Relaxed structures from a DFT study of the MnP-type NiSi(010) / 7 atomic planes of Ti-terminated rock-salt TiN(111) / MnP-type NiSi(010) junction

They can include metastable forms and reference structures, such as a clean host or a free molecule. Learned potentials proposed many of the starting structures, and made any amorphous part.

The stack (N45Ni116Si116Ti60), relaxed in r2SCAN under constraints:
337
Lattice="10.4115 0 0 -0.1383 11.0209 0 0 0 46" pbc="T T F"
Si 0.952 1.26 6.5
Si 6.158 1.26 6.5
Ni 2.649 2.749 6.5
Ni 7.854 2.749 6.5
Ni 0.032 3.438 6.5
Ni 5.238 3.438 6.5
Si 3.514 4.929 6.5
Si 8.72 4.929 6.5
Si 0.883 6.771 6.5
Si 6.088 6.771 6.5
Ni 2.58 8.26 6.5
Ni 7.785 8.26 6.5
Ni -0.037 8.949 6.5
Ni 5.169 8.949 6.5
Si 3.445 10.439 6.5
Si 8.651 10.439 6.5
Ni 2.594 0.679 8.161
Ni 7.8 0.679 8.161
Si 4.291 2.168 8.161
Si 9.497 2.168 8.161
Si 1.659 4.01 8.161
Si 6.865 4.01 8.161
Ni -0.065 5.501 8.161
Ni 5.141 5.501 8.161
Ni 2.525 6.19 8.161
Ni 7.731 6.19 8.161
Si 4.222 7.679 8.161
Si 9.427 7.679 8.161
Si 1.59 9.521 8.161
Si 6.796 9.521 8.161
Ni -0.134 11.011 8.161
Ni 5.072 11.011 8.161
Si 0.952 1.26 9.822
Si 6.158 1.26 9.822
Ni 2.649 2.749 9.822
Ni 7.854 2.749 9.822
Ni 0.032 3.438 9.822
Ni 5.238 3.438 9.822
Si 3.514 4.929 9.822
Si 8.72 4.929 9.822
Si 0.883 6.771 9.822
Si 6.088 6.771 9.822
Ni 2.58 8.26 9.822
Ni 7.785 8.26 9.822
Ni -0.037 8.949 9.822
Ni 5.169 8.949 9.822
Si 3.445 10.439 9.822
Si 8.651 10.439 9.822
Si 4.211 7.642 11.449
Ni 2.582 0.673 11.473
Ni 7.798 0.671 11.489
Si 4.308 2.132 11.457
Si 9.486 2.149 11.464
Si 1.646 4.028 11.451
Si 6.898 4.031 11.467
Ni 5.147 5.498 11.483
Ni 10.33 5.525 11.482
Ni 2.501 6.184 11.485
Ni 7.729 6.206 11.491
Si 9.412 7.699 11.492
Si 1.589 9.534 11.474
Si 6.832 9.514 11.507
Ni 5.081 11.001 11.459
Ni 10.256 11.016 11.495
Ni 5.151 8.939 13.035
Si 6.206 1.232 13.145
Ni 2.644 2.73 13.065
Ni 7.857 2.764 13.147
Ni 5.274 3.426 13.06
Ni 0.02 3.458 13.076
Si 3.502 4.898 13.126
Ni 2.585 8.264 13.12
Ni -0.04 9.004 13.122
Si 3.465 10.45 13.149
Si 0.945 1.228 13.181
Si 8.757 4.982 13.191
Si 6.135 6.734 13.191
Si 0.861 6.78 13.181
Ni 7.782 8.29 13.243
Si 8.608 10.479 13.246
Si 4.324 2.193 14.7
Si 9.483 2.226 14.7
Si 1.632 4.016 14.672
Ni 5.069 5.406 14.701
Ni 2.498 6.202 14.748
Si 4.24 7.637 14.722
Ni 5.192 0.061 14.753
Ni 2.617 0.705 14.792
Si 6.855 4.003 14.787
Si 9.5 7.791 14.792
Si 1.598 9.533 14.753
Ni 10.381 0.041 14.928
Ni 7.815 6.212 14.852
Si 6.399 9.118 14.929
Ni 7.807 0.635 15.017
Ni -0.019 5.56 14.951
Ni 2.667 8.335 16.35
Si 6.003 1.547 16.541
Si 2.586 2.512 16.517
Ni 7.895 2.761 16.5
Ni 0.218 3.377 16.451
Ni 4.688 3.419 16.579
Ni 0.172 9.142 16.562
Si 3.821 10.313 16.622
Si 1.53 0.237 16.74
Si 8.953 4.809 16.735
Si 1.105 6.819 16.724
Si 8.531 10.132 16.701
Ni 2.255 4.798 16.775
Ni 6.614 4.982 16.802
Si 4.307 5.861 16.794
Si 7.023 7.178 16.802
Ni 5.045 8.148 16.787
Ni 6.247 10.329 16.794
Si 9.657 1.367 16.888
Ni 9.262 7.061 16.883
Ti 7.197 0.682 18.79
Ti 4.307 1.386 18.75
Ti 1.454 2.069 18.773
Ti 6.359 3.547 18.81
Ti 0.694 5.092 18.791
Ti 2.863 7.16 18.762
Ti 7.683 8.77 18.816
Ti 2.162 10.141 18.826
Ti 9.151 2.921 18.872
Ti 3.573 4.275 18.851
Ti 8.316 5.845 18.95
Ti 5.627 6.515 18.932
Ti 0.074 7.993 18.882
Ti 4.906 9.476 18.92
Ti 9.814 10.903 18.863
N 1.121 0.397 20.017
N 8.748 1.15 20.014
N 5.931 1.85 19.954
N 3.124 2.592 19.957
N 0.347 3.361 19.984
N 7.951 4.084 20.016
N 5.182 4.785 19.996
N 2.381 5.52 19.972
N 10.008 6.294 20.026
N 4.445 7.761 20.009
N 1.693 8.447 19.975
N 9.302 9.205 20.011
N 6.526 9.983 20.006
N 3.75 10.709 20.009
N 7.224 7.059 20.076
Ti 5.512 0.191 21.193
Ti 2.722 0.917 21.165
Ti 10.33 1.649 21.214
Ti 7.542 2.379 21.211
Ti 4.758 3.104 21.197
Ti 1.955 3.835 21.172
Ti 9.58 4.58 21.241
Ti 6.789 5.303 21.244
Ti 4.019 6.051 21.206
Ti 1.245 6.775 21.201
Ti 8.85 7.523 21.237
Ti 6.079 8.255 21.238
Ti 3.284 8.977 21.203
Ti 0.517 9.731 21.21
Ti 8.149 10.464 21.204
N 2.848 7.279 22.448
N 7.112 0.669 22.474
N 4.329 1.406 22.452
N 1.541 2.142 22.46
N 9.158 2.867 22.486
N 6.367 3.593 22.478
N 3.581 4.329 22.451
N 0.793 5.062 22.458
N 8.408 5.794 22.497
N 5.624 6.54 22.484
N 0.065 8.003 22.458
N 7.694 8.75 22.479
N 4.913 9.492 22.471
N 2.134 10.231 22.454
N 9.76 10.959 22.472
Ti 1.11 0.438 23.713
Ti 8.72 1.165 23.717
Ti 5.94 1.89 23.736
Ti 3.154 2.628 23.713
Ti 5.199 4.834 23.735
Ti 2.405 5.566 23.697
Ti 10.031 6.282 23.728
Ti 4.454 7.767 23.714
Ti 1.679 8.525 23.69
Ti 9.306 9.23 23.725
Ti 6.552 9.969 23.738
Ti 3.746 10.714 23.715
Ti 0.355 3.355 23.758
Ti 7.976 4.069 23.766
Ti 7.237 7.031 23.758
N 5.523 0.169 24.913
N 2.735 0.939 24.922
N 4.755 3.138 24.911
N 1.989 3.877 24.935
N 4.006 6.104 24.899
N 1.213 6.775 24.889
N 8.857 7.504 24.914
N 6.086 8.26 24.944
N 3.308 9.043 24.902
N 0.526 9.762 24.901
N 10.372 1.687 24.964
N 7.551 2.381 24.999
N 9.605 4.584 24.975
N 6.792 5.335 24.983
N 8.156 10.436 24.958
Ti 3.602 4.43 26.047
Ti 2.781 7.362 25.993
Ti 0.067 8.042 26.017
Ti 4.938 9.495 26.047
Ti 9.778 10.989 26.007
Ti 7.141 0.652 26.118
Ti 4.393 1.411 26.075
Ti 1.659 2.177 26.139
Ti 6.315 3.608 26.141
Ti 0.808 5.063 26.13
Ti 8.415 5.804 26.098
Ti 2.123 10.246 26.106
Ti 9.198 2.879 26.178
Ti 5.557 6.581 26.157
Ti 7.737 8.69 26.184
Ni 0.868 0.814 28.126
Si 3.948 2.863 28.061
Ni 1.053 6.532 28.145
Ni 3.748 8.579 28.068
Si 1.495 8.708 28.095
Ni 9.903 9.693 28.137
Si 6.312 1.816 28.171
Si 3.386 6.343 28.235
Ni 7.123 6.368 28.183
Si 9.191 7.401 28.183
Si 3.139 0.551 28.26
Si 8.818 0.895 28.254
Si 0.443 3.064 28.348
Si 5.985 8.377 28.269
Si 7.49 4.072 28.356
Ni 5.072 4.885 28.435
Ni 9.586 4.968 28.39
Ni 5.057 10.669 28.4
Ni 2.301 4.329 28.453
Ni 7.54 9.912 28.583
Ni 2.285 2.174 29.888
Ni 4.842 1.586 30.02
Ni 4.858 7.093 29.997
Si 0.866 10.642 29.999
Ni 7.467 2.258 30.115
Ni 2.27 7.77 30.083
Si 6.611 0.073 30.19
Ni 10.072 1.598 30.155
Si 9.189 3.72 30.233
Si 3.946 3.787 30.229
Si 6.499 5.538 30.246
Si 1.31 5.561 30.169
Ni 7.375 7.756 30.205
Si 9.118 9.188 30.213
Si 3.956 9.341 30.154
Ni 9.941 6.956 30.268
Si 3.205 1.012 31.691
Si 3.215 6.534 31.747
Ni 2.242 9.842 31.7
Si 8.479 0.992 31.773
Si 0.676 2.766 31.772
Si 5.817 2.779 31.756
Ni 2.317 4.313 31.791
Si 8.366 6.435 31.819
Si 0.596 8.293 31.756
Si 5.735 8.336 31.76
Ni 7.465 9.821 31.814
Ni 4.834 10.556 31.818
Ni 7.514 4.275 31.865
Ni 4.892 5.01 31.859
Ni 10.14 4.962 31.873
Ni 10.026 10.496 31.899
Si 1.43 0.047 33.432
Ni 4.857 1.547 33.442
Ni 2.258 2.223 33.446
Ni 2.191 7.756 33.448
Si 3.874 9.249 33.447
Si 6.603 0.064 33.461
Ni 10.092 1.532 33.476
Ni 7.456 2.223 33.46
Si 3.947 3.699 33.472
Si 9.18 3.68 33.48
Si 1.358 5.58 33.468
Si 6.518 5.577 33.485
Ni 10.019 7.046 33.451
Ni 4.792 7.077 33.455
Ni 7.375 7.735 33.451
Si 9.085 9.196 33.486
Si 3.251 0.97 35.113
Si 8.457 0.97 35.113
Si 0.619 2.812 35.113
Si 5.825 2.812 35.113
Ni 2.316 4.301 35.113
Ni 7.522 4.301 35.113
Ni 4.906 4.99 35.113
Ni 10.112 4.99 35.113
Si 3.182 6.48 35.113
Si 8.388 6.48 35.113
Si 0.55 8.322 35.113
Si 5.756 8.322 35.113
Ni 2.247 9.811 35.113
Ni 7.453 9.811 35.113
Ni 4.837 10.5 35.113
Ni 10.042 10.5 35.113
Si 1.396 0.051 36.775
Si 6.602 0.051 36.775
Ni 4.878 1.542 36.775
Ni 10.084 1.542 36.775
Ni 2.262 2.23 36.775
Ni 7.467 2.23 36.775
Si 3.959 3.72 36.775
Si 9.164 3.72 36.775
Si 1.327 5.562 36.775
Si 6.533 5.562 36.775
Ni 4.809 7.052 36.775
Ni 10.015 7.052 36.775
Ni 2.192 7.741 36.775
Ni 7.398 7.741 36.775
Si 3.889 9.23 36.775
Si 9.095 9.23 36.775
Si 3.251 0.97 38.436
Si 8.457 0.97 38.436
Si 0.619 2.812 38.436
Si 5.825 2.812 38.436
Ni 2.316 4.301 38.436
Ni 7.522 4.301 38.436
Ni 4.906 4.99 38.436
Ni 10.112 4.99 38.436
Si 3.182 6.48 38.436
Si 8.388 6.48 38.436
Si 0.55 8.322 38.436
Si 5.756 8.322 38.436
Ni 2.247 9.811 38.436
Ni 7.453 9.811 38.436
Ni 4.837 10.5 38.436
Ni 10.042 10.5 38.436

The stack (N45Ni116Si116Ti60), relaxed in r2SCAN under constraints:
337
Lattice="10.4115 0 0 -0.1383 11.0209 0 0 0 46" pbc="T T F"
Si 4.774 1.469 6.5
Si 9.98 1.469 6.5
Si 2.142 3.311 6.5
Si 7.348 3.311 6.5
Ni 3.839 4.8 6.5
Ni 9.045 4.8 6.5
Ni 1.223 5.489 6.5
Ni 6.428 5.489 6.5
Si 4.705 6.98 6.5
Si 9.91 6.98 6.5
Si 2.073 8.822 6.5
Si 7.279 8.822 6.5
Ni 3.77 10.311 6.5
Ni 8.976 10.311 6.5
Ni 1.154 11 6.5
Ni 6.359 11 6.5
Si 2.919 0.551 8.161
Si 8.124 0.551 8.161
Ni 1.195 2.041 8.161
Ni 6.401 2.041 8.161
Ni 3.784 2.73 8.161
Ni 8.99 2.73 8.161
Si 0.275 4.219 8.161
Si 5.481 4.219 8.161
Si 2.85 6.061 8.161
Si 8.055 6.061 8.161
Ni 1.126 7.552 8.161
Ni 6.331 7.552 8.161
Ni 3.715 8.241 8.161
Ni 8.921 8.241 8.161
Si 0.206 9.73 8.161
Si 5.412 9.73 8.161
Si 4.774 1.469 9.822
Si 9.98 1.469 9.822
Si 2.142 3.311 9.822
Si 7.348 3.311 9.822
Ni 3.839 4.8 9.822
Ni 9.045 4.8 9.822
Ni 1.223 5.489 9.822
Ni 6.428 5.489 9.822
Si 4.705 6.98 9.822
Si 9.91 6.98 9.822
Si 2.073 8.822 9.822
Si 7.279 8.822 9.822
Ni 3.77 10.311 9.822
Ni 8.976 10.311 9.822
Ni 1.154 11 9.822
Ni 6.359 11 9.822
Si 5.477 4.177 11.444
Si 2.898 0.571 11.466
Si 8.143 0.559 11.488
Ni 1.174 2.04 11.489
Ni 6.406 2.043 11.496
Ni 3.766 2.715 11.477
Ni 8.988 2.721 11.495
Si 0.282 4.201 11.463
Si 2.833 6.069 11.457
Si 8.09 6.079 11.468
Ni 1.099 7.562 11.468
Ni 6.338 7.553 11.462
Ni 3.701 8.234 11.508
Ni 8.914 8.248 11.484
Si 0.2 9.748 11.485
Si 5.424 9.709 11.473
Ni 6.436 5.49 13.033
Ni 3.816 4.757 13.061
Ni 9.107 4.775 13.123
Ni 1.217 5.495 13.11
Si 4.719 6.918 13.112
Si 2.006 8.842 13.144
Ni 3.757 10.344 13.065
Ni 6.356 11.006 13.114
Si 4.808 1.506 13.181
Si 9.993 1.508 13.226
Si 2.109 3.286 13.183
Si 7.41 3.298 13.205
Si 9.894 7.029 13.193
Si 7.3 8.802 13.189
Ni 8.993 10.306 13.152
Ni 1.141 11.009 13.187
Ni 3.626 8.201 14.533
Si 8.006 6.042 14.589
Si 8.05 0.461 14.744
Si 2.987 0.603 14.728
Si 5.443 4.322 14.688
Si 2.861 6.059 14.74
Si 5.306 9.718 14.714
Ni 3.789 2.765 14.8
Si 0.34 4.29 14.799
Ni 1.064 7.528 14.804
Ni 6.288 7.567 14.815
Ni 1.234 2.055 14.931
Ni 6.443 2.145 14.91
Si 0.168 9.759 14.853
Ni 9.017 2.675 14.977
Ni 8.865 8.177 15.004
Ni 3.875 4.85 16.343
Ni 1.552 10.867 16.476
Ni 6.145 10.954 16.546
Ni 1.441 5.651 16.554
Ni 8.749 10.387 16.584
Si 2.419 3.243 16.699
Si 8.367 4.13 16.723
Ni 7.707 6.369 16.74
Si 5.337 6.514 16.706
Si 2.414 7.974 16.654
Ni 4.617 8.707 16.732
Si 7.078 8.758 16.675
Si 0.032 1.19 16.788
Si 7.867 1.627 16.847
Si 5.068 2.228 16.77
Ni 6.162 4.277 16.845
Si 9.904 6.783 16.752
Si 3.803 10.888 16.798
Ni 0.143 3.48 16.874
Ni 0.307 8.843 16.884
Ti 2.193 1.535 18.781
Ti 4.319 3.676 18.845
Ti 3.617 6.678 18.769
Ti 8.513 8.149 18.785
Ti 2.845 9.613 18.806
Ti 0.071 10.382 18.835
Ti 7.823 0.034 18.899
Ti 5.05 0.784 18.93
Ti 7.076 2.982 18.936
Ti 1.551 4.458 18.873
Ti 9.201 5.249 18.873
Ti 0.87 7.392 18.89
Ti 5.679 8.891 18.909
Ti 9.794 2.302 18.964
Ti 6.397 5.902 18.965
N 9.44 0.561 20.039
N 3.853 2.008 20.003
N 1.084 2.759 20.018
N 3.165 4.964 19.978
N 0.393 5.691 20.031
N 8.013 6.452 20.034
N 5.227 7.168 20.023
N 2.461 7.899 20.021
N 10.085 8.644 20.018
N 7.293 9.355 20.031
N 4.467 10.098 20.026
N 1.684 10.839 19.982
N 6.667 1.28 20.063
N 8.692 3.535 20.083
N 5.912 4.228 20.067
Ti 3.44 0.321 21.23
Ti 0.673 1.058 21.227
Ti 2.722 3.258 21.23
Ti 10.337 4.003 21.24
Ti 4.753 5.465 21.242
Ti 2.008 6.202 21.218
Ti 9.626 6.938 21.225
Ti 6.856 7.681 21.235
Ti 4.053 8.399 21.215
Ti 1.275 9.15 21.211
Ti 8.89 9.873 21.216
Ti 8.264 1.798 21.279
Ti 5.493 2.531 21.255
Ti 7.552 4.729 21.275
Ti 6.087 10.613 21.264
N 7.852 0.074 22.494
N 5.06 0.812 22.508
N 2.286 1.557 22.484
N 9.905 2.295 22.499
N 7.1 3.027 22.521
N 4.32 3.757 22.508
N 1.548 4.496 22.489
N 9.168 5.23 22.503
N 6.372 5.964 22.509
N 3.604 6.695 22.496
N 0.835 7.425 22.483
N 8.451 8.159 22.489
N 5.66 8.893 22.504
N 2.887 9.632 22.485
N 0.107 10.362 22.471
Ti 9.494 0.57 23.713
Ti 1.121 2.776 23.728
Ti 2.455 7.924 23.75
Ti 10.067 8.66 23.717
Ti 1.715 10.858 23.737
Ti 6.673 1.31 23.765
Ti 3.906 2.048 23.762
Ti 8.729 3.516 23.776
Ti 5.933 4.239 23.781
Ti 3.154 4.99 23.777
Ti 0.352 5.708 23.757
Ti 7.993 6.451 23.767
Ti 5.2 7.187 23.774
Ti 7.282 9.386 23.752
Ti 4.486 10.131 23.762
N 0.679 1.088 24.929
N 1.296 9.161 24.925
N 8.928 9.854 24.909
N 3.493 0.36 24.989
N 8.318 1.807 24.953
N 5.524 2.55 25.01
N 2.741 3.292 24.966
N 10.326 4.034 24.962
N 7.534 4.745 24.974
N 4.746 5.49 24.971
N 1.981 6.221 24.969
N 9.607 6.937 24.959
N 6.814 7.698 24.961
N 4.043 8.425 25.014
N 6.123 10.63 24.974
Ti 7.963 0.067 26.029
Ti 0.81 7.487 26.027
Ti 2.296 1.584 26.062
Ti 9.935 2.335 26.093
Ti 1.529 4.498 26.083
Ti 6.338 5.997 26.103
Ti 8.418 8.14 26.119
Ti 5.657 8.931 26.119
Ti 2.889 9.713 26.148
Ti 0.132 10.408 26.057
Ti 5.153 0.834 26.212
Ti 7.137 3.007 26.157
Ti 4.362 3.776 26.186
Ti 9.107 5.24 26.207
Ti 3.591 6.711 26.223
Si 9.889 0.741 28.146
Ni 6.901 4.547 28.109
Ni 1.046 9.112 28.147
Ni 7.065 9.909 28.118
Si 2.278 0.141 28.222
Si 7.313 1.178 28.204
Si 3.405 2.5 28.194
Si 7.715 6.606 28.241
Si 0.13 4.63 28.317
Ni 2.591 4.681 28.261
Si 4.794 5.414 28.338
Si 1.871 6.874 28.286
Ni 9.912 7.02 28.252
Si 9.252 9.258 28.269
Si 4.789 10.145 28.293
Ni 1.063 2.434 28.446
Ni 8.87 3.002 28.409
Ni 5.767 7.738 28.438
Ni 5.655 2.523 28.516
Ni 3.333 8.538 28.648
Ni 8.755 5.212 29.989
Ni 8.603 10.713 30.016
Ni 0.903 0.222 30.082
Ni 6.112 0.313 30.061
Si 7.04 3.629 30.14
Si 9.708 1.907 30.249
Ni 0.92 5.821 30.178
Ni 6.144 5.861 30.189
Si 6.867 9.099 30.193
Ni 3.419 10.623 30.192
Si 4.359 1.764 30.264
Si 1.901 3.67 30.278
Si 4.347 7.33 30.252
Si 1.765 9.066 30.304
Si 9.614 7.347 30.403
Ni 3.581 5.187 30.459
Si 2.538 0.862 31.811
Si 7.765 0.859 31.766
Ni 6.067 2.379 31.805
Ni 8.627 3.082 31.84
Si 5.202 4.546 31.848
Si 10.319 4.587 31.803
Si 7.726 6.36 31.799
Si 5.098 10.103 31.809
Si 10.21 10.09 31.788
Ni 0.852 2.382 31.879
Ni 3.451 3.044 31.927
Si 2.489 6.471 31.88
Ni 5.991 7.893 31.882
Ni 3.392 8.631 31.931
Ni 8.512 8.614 31.869
Ni 0.772 7.898 31.959
Ni 0.94 0.325 33.497
Ni 6.172 0.327 33.503
Si 4.449 1.797 33.526
Si 9.615 1.808 33.504
Si 7.008 3.64 33.507
Si 1.785 3.68 33.52
Ni 8.705 5.141 33.508
Ni 3.508 5.155 33.484
Ni 0.87 5.835 33.53
Ni 6.109 5.826 33.524
Si 4.375 7.319 33.535
Si 9.529 7.309 33.525
Si 1.731 9.211 33.548
Si 6.926 9.187 33.529
Ni 3.442 10.673 33.515
Ni 8.632 10.667 33.497
Si 2.573 0.898 35.17
Si 7.779 0.898 35.17
Ni 0.849 2.389 35.17
Ni 6.055 2.389 35.17
Ni 3.438 3.078 35.17
Ni 8.644 3.078 35.17
Si 5.135 4.567 35.17
Si 10.341 4.567 35.17
Si 2.504 6.409 35.17
Si 7.709 6.409 35.17
Ni 0.78 7.899 35.17
Ni 5.986 7.899 35.17
Ni 3.369 8.588 35.17
Ni 8.575 8.588 35.17
Si 5.066 10.077 35.17
Si 10.272 10.077 35.17
Ni 0.946 0.326 36.831
Ni 6.152 0.326 36.831
Si 4.428 1.817 36.831
Si 9.634 1.817 36.831
Si 1.796 3.659 36.831
Si 7.002 3.659 36.831
Ni 3.493 5.148 36.831
Ni 8.699 5.148 36.831
Ni 0.877 5.837 36.831
Ni 6.083 5.837 36.831
Si 4.359 7.327 36.831
Si 9.565 7.327 36.831
Si 1.727 9.169 36.831
Si 6.933 9.169 36.831
Ni 3.424 10.658 36.831
Ni 8.63 10.658 36.831
Si 2.573 0.898 38.492
Si 7.779 0.898 38.492
Ni 0.849 2.389 38.492
Ni 6.055 2.389 38.492
Ni 3.438 3.078 38.492
Ni 8.644 3.078 38.492
Si 5.135 4.567 38.492
Si 10.341 4.567 38.492
Si 2.504 6.409 38.492
Si 7.709 6.409 38.492
Ni 0.78 7.899 38.492
Ni 5.986 7.899 38.492
Ni 3.369 8.588 38.492
Ni 8.575 8.588 38.492
Si 5.066 10.077 38.492
Si 10.272 10.077 38.492
